Relaxed structures: P42/nmc ZrO2(100) on I-43d Bi4Si3O12(110)

4 cells of ZrO2(100) on 1 of Bi4Si3O12(110), with [021] along [1-1-1]; the film is strained by +0.7% and −1.6% in the plane and +0.0% along its normal. The learned potential PET-MAD placed the film on the substrate, for up to three pairs of terminations. DFT then relaxed up to 6 Å on each side of the interface, with the rest of the substrate held and the rest of the film rigid, and the same atoms of each slab alone.

The interface (20 Bi, 148 O, 15 Si and 44 Zr atoms), relaxed in r2SCAN+rVV10:
227
Lattice="8.8671 0 0 -2.9557 8.3599 0 0 0 51.2" pbc="T T F"
O -1.236 4.658 6.618
Bi 5.412 4.82 7.333
O 4.098 3.221 7.577
O -0.188 2.297 7.761
Si -0.736 3.811 7.892
Bi 0.673 7.048 8.234
O 4.181 0.701 8.485
O 6.651 3.698 8.657
O 4.493 8.1 8.732
Si 3.809 2.229 8.832
O 0.283 4.697 8.839
Bi 0.358 1.004 9.28
O 2.231 2.367 9.269
O 2.39 6.398 9.261
O 4.858 5.55 9.414
Si 3.929 6.907 9.637
O -0.508 7.369 9.952
O 4.603 2.641 10.218
Bi 1.614 4.24 10.519
Bi 6.086 4.132 10.804
O 0.068 2.558 11.018
O 3.819 7.352 11.2
Si -0.735 6.8 11.471
Bi 4.887 0.674 11.737
O 0.095 5.418 11.71
O 6.554 6.495 11.677
O 6.561 2.07 12.009
O 4.516 4.595 12.261
Si -0.73 2.074 12.398
O -0.198 7.901 12.55
O -0.198 0.612 12.815
Bi 4.912 6.947 13.026
O 3.863 2.047 13.095
O 2.121 4.018 13.065
Si 3.695 3.657 13.294
O 2.758 8.207 13.61
O -0.571 3.067 13.684
Bi 1.957 0.736 14.198
Bi 0.479 4.916 14.198
O -2.049 7.246 14.713
O 4.236 4.027 14.787
Si 2.217 7.837 15.104
O 2.385 6.227 15.302
O 0.643 8.198 15.332
Bi 6.39 2.767 15.371
O -1.676 4.792 15.582
O 1.28 3.721 15.847
Si -2.217 6.27 16.009
O 6.037 0.357 16.17
O 5.076 6.287 16.435
Bi 3.434 4.857 16.646
O 1.604 1.249 16.685
O 8.032 2.234 16.715
Si 0.739 2.612 16.913
O 5.34 3.246 17.23
O -1.352 6.754 17.304
Bi 2.997 0 17.819
Bi 7.431 0 17.819
O 3.081 6.754 18.333
O 0.907 3.246 18.407
Si 5.172 2.612 18.724
O 3.599 2.234 18.922
O 6.037 1.249 18.952
Bi -0.999 4.857 18.991
O 0.643 6.287 19.202
O 1.577 0.358 19.446
Si 2.206 6.283 19.644
O 5.727 3.705 19.791
O 2.772 4.798 20.051
Bi 1.971 2.767 20.259
O -2.102 6.207 20.269
O 5.084 8.184 20.384
Si -2.2 7.809 20.523
O -0.07 4.223 20.869
O 2.362 7.242 20.958
Bi 6.358 0.756 21.432
Bi 4.851 4.904 21.417
O 3.92 3.018 21.98
O -1.551 8.102 22.001
Si -0.674 3.658 22.25
O -0.442 2.057 22.254
O 6.58 3.929 22.486
O 4.288 0.653 23.096
Bi 0.708 6.97 23.075
O 4.035 8.092 23.174
Si 3.734 2.178 23.38
O -0.105 4.461 23.564
Bi 0.608 0.737 23.707
O 2.153 2.133 23.684
O 4.922 5.743 23.739
Si 3.946 6.916 24.288
O 2.407 6.303 24.516
O 4.592 2.854 24.592
Bi 6.811 4.756 24.593
O -0.961 7.258 24.555
O 4.558 7.649 25.623
O 6.947 3.044 26.255
O -0.425 5.216 26.43
O 2.441 3.102 26.532
O 0.816 0.739 26.614
Zr 4.577 3.035 26.618
O 4.027 5.118 26.596
Zr 1.942 5.279 26.584
O 1.057 7.212 26.612
Zr -0.938 7.34 26.625
Zr 7.542 1.04 26.699
O 5.45 1.077 26.758
Zr -1.149 4.188 28.053
O -2.061 6.391 28.106
Zr 1.701 2.06 28.166
O -0.489 2.219 28.326
O 5.611 4.087 28.335
O 1.066 4.276 28.256
O 2.572 6.3 28.346
Zr 1.753 8.306 28.258
O 4.205 8.252 28.329
O 2.598 0.062 28.36
O 3.905 2.147 28.388
Zr 4.655 6.013 28.428
O -0.742 4.91 30.015
O 3.79 4.873 30.044
O 0.8 0.691 30.111
O 5.284 0.697 30.101
O 2.171 2.838 30.103
Zr 4.705 2.948 30.141
Zr 1.646 5.056 30.113
Zr -1.281 7.178 30.117
Zr 7.626 0.916 30.158
O 5.314 6.923 30.166
O 0.792 6.953 30.152
O 6.709 2.736 30.289
O 2.555 0.036 31.904
O 6.988 0.032 31.904
Zr 1.676 1.928 31.904
O -0.401 2.126 31.904
O 4.032 2.122 31.904
Zr -1.279 4.018 31.904
O 1.077 4.212 31.904
O 5.511 4.216 31.904
Zr 4.632 6.108 31.904
O -1.879 6.302 31.904
O 2.555 6.306 31.904
Zr 1.676 8.198 31.904
O 0.804 0.687 33.702
O 5.241 0.688 33.702
Zr 7.593 0.884 33.703
O 2.286 2.778 33.702
O 6.715 2.777 33.702
Zr 4.637 2.974 33.703
O -0.67 4.868 33.702
O 3.76 4.867 33.702
Zr 1.681 5.064 33.703
O 0.804 6.957 33.702
O 5.241 6.958 33.702
Zr -1.275 7.154 33.703
O 2.555 0.036 35.501
O 6.988 0.032 35.501
Zr 1.676 1.928 35.501
O -0.401 2.126 35.501
O 4.032 2.122 35.501
Zr -1.279 4.018 35.501
O 1.077 4.212 35.501
O 5.511 4.216 35.501
Zr 4.632 6.108 35.501
O -1.879 6.302 35.501
O 2.555 6.306 35.501
Zr 1.676 8.198 35.501
O 0.804 0.687 37.299
O 5.241 0.688 37.299
Zr 7.593 0.884 37.3
O 2.286 2.778 37.299
O 6.715 2.777 37.299
Zr 4.637 2.974 37.3
O -0.67 4.868 37.299
O 3.76 4.867 37.299
Zr 1.681 5.064 37.3
O 0.804 6.957 37.299
O 5.241 6.958 37.299
Zr -1.275 7.154 37.3
O 2.555 0.036 39.098
O 6.988 0.032 39.098
Zr 1.676 1.928 39.098
O -0.401 2.126 39.098
O 4.032 2.122 39.098
Zr -1.279 4.018 39.098
O 1.077 4.212 39.098
O 5.511 4.216 39.098
Zr 4.632 6.108 39.098
O -1.879 6.302 39.098
O 2.555 6.306 39.098
Zr 1.676 8.198 39.098
O 0.775 0.652 40.795
Zr 7.616 0.925 40.792
O 6.686 2.743 40.795
Zr 4.66 3.015 40.792
O 3.731 4.832 40.795
Zr 1.705 5.105 40.792
O 0.775 6.922 40.795
Zr -1.251 7.195 40.792
O 5.218 0.66 40.933
O 2.262 2.75 40.933
O -0.693 4.84 40.933
O 5.218 6.93 40.933
O 2.675 0.201 42.728
O 7.092 0.178 42.707
O -0.281 2.291 42.728
O 4.136 2.268 42.707
O 1.181 4.358 42.707
O 5.631 4.381 42.728
O -1.775 6.448 42.707
O 2.675 6.471 42.728
Zr 4.835 0.121 42.966
Zr 1.88 2.211 42.966
Zr -1.076 4.301 42.966
Zr 4.835 6.391 42.966
Zr 7.814 1.202 44.269
Zr 4.859 3.292 44.269
Zr 1.903 5.382 44.269
Zr -1.052 7.472 44.269
O 5.579 1.173 44.539
O 2.623 3.263 44.539
O -0.332 5.353 44.539
O 5.579 7.443 44.539
O 1.072 1.068 44.587
O 6.983 3.158 44.587
O 4.028 5.248 44.587
O 1.072 7.338 44.587

The strained slab of P42/nmc ZrO2(100) alone (88 O and 44 Zr atoms), relaxed in r2SCAN+rVV10:
132
Lattice="8.8671 0 0 -2.9557 8.3599 0 0 0 32" pbc="T T F"
O 1.091 1.082 6.928
O 7.003 3.172 6.928
O 4.047 5.262 6.928
O 1.091 7.352 6.928
O 5.596 1.183 6.975
O 2.641 3.273 6.976
O -0.315 5.362 6.975
O 5.597 7.453 6.976
Zr 7.827 1.203 7.236
Zr 4.871 3.293 7.236
Zr 1.916 5.383 7.236
Zr -1.04 7.473 7.236
Zr 4.846 0.122 8.542
Zr 1.89 2.212 8.542
Zr -1.066 4.302 8.542
Zr 4.846 6.392 8.542
O 2.678 0.192 8.786
O 7.095 0.167 8.79
O -0.277 2.282 8.786
O 4.139 2.257 8.79
O 1.183 4.347 8.79
O 5.634 4.372 8.786
O -1.772 6.437 8.79
O 2.678 6.462 8.786
O 5.238 0.675 10.569
O 2.282 2.765 10.569
O -0.673 4.855 10.569
O 5.238 6.945 10.569
O 0.796 0.667 10.7
Zr 7.633 0.932 10.7
O 6.708 2.757 10.701
Zr 4.678 3.022 10.7
O 3.752 4.847 10.701
Zr 1.722 5.112 10.7
O 0.796 6.937 10.701
Zr -1.234 7.202 10.7
O 2.571 0.042 12.403
O 7.003 0.038 12.403
Zr 1.692 1.934 12.403
O -0.385 2.131 12.403
O 4.048 2.128 12.403
Zr -1.264 4.024 12.403
O 1.092 4.218 12.403
O 5.526 4.221 12.403
Zr 4.647 6.114 12.403
O -1.864 6.308 12.403
O 2.571 6.311 12.403
Zr 1.692 8.204 12.403
O 0.819 0.693 14.201
O 5.257 0.694 14.202
Zr 7.608 0.89 14.202
O 2.301 2.784 14.202
O 6.731 2.783 14.201
Zr 4.652 2.98 14.202
O -0.655 4.874 14.202
O 3.775 4.873 14.201
Zr 1.697 5.07 14.202
O 0.819 6.963 14.201
O 5.257 6.964 14.202
Zr -1.259 7.16 14.202
O 2.571 0.042 16
O 7.003 0.038 16
Zr 1.692 1.934 16
O -0.385 2.131 16
O 4.048 2.128 16
Zr -1.264 4.024 16
O 1.092 4.218 16
O 5.526 4.221 16
Zr 4.647 6.114 16
O -1.864 6.308 16
O 2.571 6.311 16
Zr 1.692 8.204 16
O 0.819 0.693 17.799
O 5.257 0.694 17.799
Zr 7.608 0.89 17.799
O 2.301 2.784 17.799
O 6.731 2.783 17.799
Zr 4.652 2.98 17.799
O -0.655 4.874 17.799
O 3.775 4.873 17.799
Zr 1.697 5.07 17.799
O 0.819 6.963 17.799
O 5.257 6.964 17.799
Zr -1.259 7.16 17.799
O 2.571 0.042 19.597
O 7.003 0.038 19.597
Zr 1.692 1.934 19.597
O -0.385 2.131 19.597
O 4.048 2.128 19.597
Zr -1.264 4.024 19.597
O 1.092 4.218 19.597
O 5.526 4.221 19.597
Zr 4.647 6.114 19.597
O -1.864 6.308 19.597
O 2.571 6.311 19.597
Zr 1.692 8.204 19.597
O 0.79 0.658 21.294
Zr 7.632 0.931 21.292
O 6.702 2.748 21.294
Zr 4.676 3.021 21.292
O 3.746 4.838 21.294
Zr 1.72 5.111 21.292
O 0.79 6.928 21.294
Zr -1.235 7.201 21.292
O 5.234 0.666 21.432
O 2.278 2.756 21.432
O -0.678 4.846 21.432
O 5.234 6.936 21.432
O 2.691 0.207 23.228
O 7.107 0.184 23.207
O -0.265 2.297 23.228
O 4.152 2.274 23.207
O 1.196 4.364 23.207
O 5.646 4.387 23.228
O -1.76 6.454 23.207
O 2.691 6.477 23.228
Zr 4.851 0.127 23.466
Zr 1.895 2.217 23.466
Zr -1.06 4.307 23.466
Zr 4.851 6.397 23.466
Zr 7.83 1.208 24.768
Zr 4.874 3.298 24.768
Zr 1.919 5.388 24.768
Zr -1.037 7.478 24.768
O 5.595 1.179 25.038
O 2.639 3.269 25.038
O -0.317 5.359 25.038
O 5.595 7.449 25.038
O 1.088 1.074 25.086
O 6.999 3.164 25.086
O 4.043 5.254 25.086
O 1.088 7.344 25.086
